Relaxed structures: C2/m As2Te3(100) on P-3m1 SnSe2(0001)

2 cells of As2Te3(100) on 6 of SnSe2(0001), with [010] along [11-20]; the film is strained by −0.6% and −4.7% in the plane and +2.1% along its normal. The learned potential PET-MAD placed the film on the substrate, for up to three pairs of terminations. DFT then relaxed up to 6 Å on each side of the interface, with the rest of the substrate held and the rest of the film rigid, and the same atoms of each slab alone.

The interface (32 As, 48 Se, 24 Sn and 48 Te atoms), relaxed in r2SCAN+rVV10:
152
Lattice="3.8345 0 0 0 19.9247 0 0 0 67.2" pbc="T T F"
Se 1.925 1.112 6.854
Se 0.008 4.433 6.854
Se 1.925 7.754 6.854
Se 0.008 11.075 6.854
Se 1.925 14.395 6.854
Se 0.008 17.716 6.854
Sn 0.008 0.003 8.422
Sn 1.925 3.324 8.422
Sn 0.008 6.645 8.422
Sn 1.925 9.966 8.422
Sn 0.008 13.286 8.422
Sn 1.925 16.607 8.422
Se 0.005 2.217 9.995
Se 1.922 5.537 9.995
Se 0.005 8.858 9.995
Se 1.922 12.179 9.995
Se 0.005 15.5 9.995
Se 1.922 18.82 9.995
Se 1.917 1.107 13.028
Se 0 4.428 13.028
Se 1.917 7.749 13.028
Se 0 11.069 13.028
Se 1.917 14.39 13.028
Se 0 17.711 13.028
Sn 0 0 14.604
Sn 1.917 3.321 14.604
Sn 0 6.642 14.604
Sn 1.917 9.962 14.604
Sn 0 13.283 14.604
Sn 1.917 16.604 14.604
Se 0 2.214 16.179
Se 1.917 5.535 16.179
Se 0 8.855 16.179
Se 1.917 12.176 16.179
Se 0 15.497 16.179
Se 1.917 18.818 16.179
Se 1.917 1.107 19.248
Se 0 4.428 19.248
Se 1.917 7.749 19.248
Se 0 11.069 19.248
Se 1.917 14.39 19.248
Se 0 17.711 19.248
Sn 0 0 20.824
Sn 1.917 3.321 20.824
Sn 0 6.642 20.824
Sn 1.917 9.962 20.824
Sn 0 13.283 20.824
Sn 1.917 16.604 20.824
Se 0 2.214 22.399
Se 1.917 5.535 22.399
Se 0 8.855 22.399
Se 1.917 12.176 22.399
Se 0 15.497 22.399
Se 1.917 18.818 22.399
Se 0.001 11.08 25.322
Se 1.919 7.715 25.418
Se 1.919 14.406 25.365
Se 0.003 17.734 25.441
Se 1.92 1.117 25.487
Se 0.003 4.412 25.498
Sn 1.918 9.985 26.902
Sn 0.001 13.267 26.913
Sn 0.003 6.656 27.019
Sn 1.92 16.593 26.975
Sn 0.003 0.005 27.053
Sn 1.92 3.311 27.076
Se 0 8.936 28.515
Se 1.918 12.175 28.504
Se 0.002 15.429 28.524
Se 1.921 5.555 28.625
Se 1.921 18.807 28.612
Se 0.003 2.212 28.667
Te 0.024 6.924 31.431
Te 0.022 17.199 31.489
As 1.941 8.477 32.49
As 1.939 18.66 32.674
Te 1.942 3.82 32.815
Te 1.941 13.872 32.804
As 0.025 5.533 33.927
As 0.023 15.586 33.925
Te 0.026 0.864 34.314
Te 0.025 10.815 34.264
Te 1.942 7.455 34.907
Te 1.941 17.458 35.016
As 1.942 12.713 35.282
As 1.943 2.742 35.352
Te 0.024 14.41 36.422
Te 0.026 4.433 36.475
As 0.027 9.674 36.634
As 0.027 19.609 36.669
Te 1.944 1.158 37.853
Te 1.944 11.121 37.853
Te 1.941 6.845 38.85
Te 1.941 16.807 38.85
As 0.024 8.249 40.102
As 0.024 18.212 40.102
Te 0.024 3.443 40.289
Te 0.024 13.405 40.289
As 1.943 5.157 41.385
As 1.943 15.12 41.385
Te 1.942 0.367 41.705
Te 1.942 10.329 41.705
Te 0.026 7.037 42.455
Te 0.026 16.999 42.455
As 0.028 2.252 42.769
As 0.028 12.214 42.769
Te 1.947 3.968 43.865
Te 1.947 13.93 43.865
As 1.944 9.127 44.056
As 1.944 19.089 44.056
Te 0.026 0.57 45.312
Te 0.026 10.532 45.312
Te 0.024 6.257 46.308
Te 0.024 16.219 46.308
As 1.942 7.661 47.56
As 1.942 17.623 47.56
Te 1.941 2.854 47.748
Te 1.941 12.817 47.748
As 0.026 4.569 48.843
As 0.026 14.531 48.843
Te 0.024 9.741 49.164
Te 0.024 19.703 49.164
Te 1.943 6.449 49.914
Te 1.943 16.411 49.914
As 1.946 1.663 50.228
As 1.946 11.626 50.228
Te 0.029 3.379 51.324
Te 0.029 13.342 51.324
As 0.027 8.539 51.515
As 0.027 18.501 51.515
Te 1.944 9.944 52.77
Te 1.944 19.906 52.77
Te 1.941 5.668 53.767
Te 1.941 15.631 53.767
As 0.024 7.072 55.019
As 0.024 17.035 55.019
Te 0.014 2.278 55.233
Te 0.014 12.24 55.233
As 1.936 4.02 56.336
As 1.936 13.983 56.336
Te 1.936 9.225 56.752
Te 1.936 19.188 56.752
Te 0.021 5.892 57.368
Te 0.021 15.854 57.368
As 0.014 1.182 57.739
As 0.014 11.144 57.739
Te 1.933 2.932 58.837
Te 1.933 12.894 58.837
As 1.944 8.117 59.138
As 1.944 18.08 59.138
Te 0.023 9.568 60.337
Te 0.023 19.53 60.337

The strained slab of C2/m As2Te3(100) alone (32 As and 48 Te atoms), relaxed in r2SCAN+rVV10:
80
Lattice="3.8345 0 0 0 19.9247 0 0 0 43.2" pbc="T T F"
Te 0.022 7.117 7.134
Te 0.022 17.08 7.133
As 1.939 8.568 8.313
As 1.94 18.531 8.312
Te 1.941 3.822 8.597
Te 1.941 13.785 8.597
As 0.023 5.555 9.691
As 0.023 15.517 9.691
Te 0.025 0.818 10.069
Te 0.024 10.781 10.069
Te 1.941 7.46 10.698
Te 1.941 17.422 10.697
As 1.942 2.696 11.081
As 1.941 12.66 11.082
Te 0.024 4.439 12.175
Te 0.023 14.402 12.175
As 0.028 9.631 12.434
As 0.028 19.594 12.433
Te 1.946 1.131 13.634
Te 1.946 11.094 13.634
Te 1.943 6.818 14.63
Te 1.943 16.78 14.63
As 0.027 8.222 15.883
As 0.027 18.185 15.883
Te 0.026 3.416 16.07
Te 0.026 13.378 16.07
As 1.946 5.131 17.165
As 1.946 15.093 17.165
Te 1.944 0.34 17.486
Te 1.944 10.302 17.486
Te 0.028 7.01 18.236
Te 0.028 16.973 18.236
As 0.03 2.225 18.55
As 0.03 12.187 18.55
Te 1.949 3.941 19.646
Te 1.949 13.903 19.646
As 1.946 9.1 19.837
As 1.946 19.062 19.837
Te 0.029 0.543 21.093
Te 0.029 10.505 21.093
Te 0.026 6.23 22.089
Te 0.026 16.192 22.089
As 1.944 7.634 23.341
As 1.944 17.596 23.341
Te 1.943 2.827 23.529
Te 1.943 12.79 23.529
As 0.028 4.542 24.624
As 0.028 14.505 24.624
Te 0.027 9.714 24.945
Te 0.027 19.676 24.945
Te 1.945 6.422 25.695
Te 1.945 16.384 25.695
As 1.948 1.637 26.009
As 1.948 11.599 26.009
Te 0.032 3.352 27.105
Te 0.032 13.315 27.105
As 0.029 8.512 27.296
As 0.029 18.474 27.296
Te 1.946 9.917 28.551
Te 1.946 19.88 28.551
Te 1.943 5.641 29.547
Te 1.943 15.604 29.547
As 0.027 7.045 30.8
As 0.027 17.008 30.8
Te 0.017 2.251 31.013
Te 0.017 12.213 31.013
As 1.938 3.993 32.116
As 1.938 13.956 32.116
Te 1.938 9.198 32.532
Te 1.938 19.161 32.532
Te 0.024 5.865 33.148
Te 0.024 15.827 33.148
As 0.017 1.155 33.52
As 0.017 11.117 33.52
Te 1.935 2.905 34.618
Te 1.935 12.867 34.618
As 1.946 8.09 34.918
As 1.946 18.053 34.918
Te 0.025 9.541 36.118
Te 0.025 19.503 36.118
